Relaxed surfaces of Ce2MnSe4 (P21)

Miller indices refer to the conventional cell with roughly a = 6.9 Å, b = 7.6 Å, c = 7.2 Å, beta = 97.0°. A slab's termination, or an adsorbate's site, needn't be the most stable one. Unless it was free, the lattice is the bulk crystal's, which may come from another functional.

A (20-1) slab (16 Ce, 8 Mn and 32 Se atoms, net moment 8 μB), relaxed in r2SCAN:
56
Lattice="7.4873 0 0 -0.0002 14.8385 0 0 0 28.4145" pbc="T T F"
Se 5.348 5.97 7.75
Se 2.444 11.053 7.766
Ce 3.398 8.152 8.246
Mn 2.962 13.381 8.261
Se 4.476 0.552 8.636
Se 1.949 5.57 8.756
Ce 4.154 3.542 8.909
Se 5.74 9.236 9.471
Se 0.931 14.214 9.498
Ce 0.412 11.191 9.97
Ce 6.97 6.561 10.064
Mn 6.49 0.88 10.18
Se 6.68 3.437 10.3
Se 1.778 8.659 10.584
Se 5.408 12.487 11.136
Mn 2.616 5.579 11.209
Ce 3.227 14.729 11.441
Se 2.897 3.045 11.483
Ce 4.164 9.879 12.003
Se 4.654 6.823 12.122
Se 2.057 12.065 12.307
Se 5.738 0.811 12.721
Se 0.84 5.964 12.936
Ce 0.311 2.954 13.086
Se 6.679 9.994 13.613
Ce 7 13.111 13.58
Mn 6.49 7.514 13.695
Se 1.676 0.428 13.833
Se 5.417 4.005 14.581
Mn 2.753 11.751 14.718
Ce 3.252 6.162 14.835
Se 2.937 9.271 14.797
Ce 4.063 1.477 15.329
Se 4.586 13.305 15.477
Se 1.993 3.62 15.692
Se 5.803 7.205 16.107
Se 0.912 12.447 16.289
Ce 0.42 9.394 16.409
Se 6.64 1.379 16.93
Ce 6.975 4.543 16.972
Mn 6.362 13.682 17.204
Se 1.665 6.785 17.279
Se 5.522 10.616 17.829
Se 2.932 0.989 18.111
Mn 2.748 3.552 18.229
Ce 4.157 8.081 18.445
Ce 3.224 12.714 18.352
Se 4.677 5.057 18.915
Se 1.997 10.036 18.943
Ce 0.411 0.891 19.509
Se 5.696 13.701 19.656
Se 0.735 3.881 19.779
Mn 6.706 5.885 20.154
Ce 7.144 11.118 20.168
Se 6.195 8.215 20.644
Se 1.605 13.302 20.669
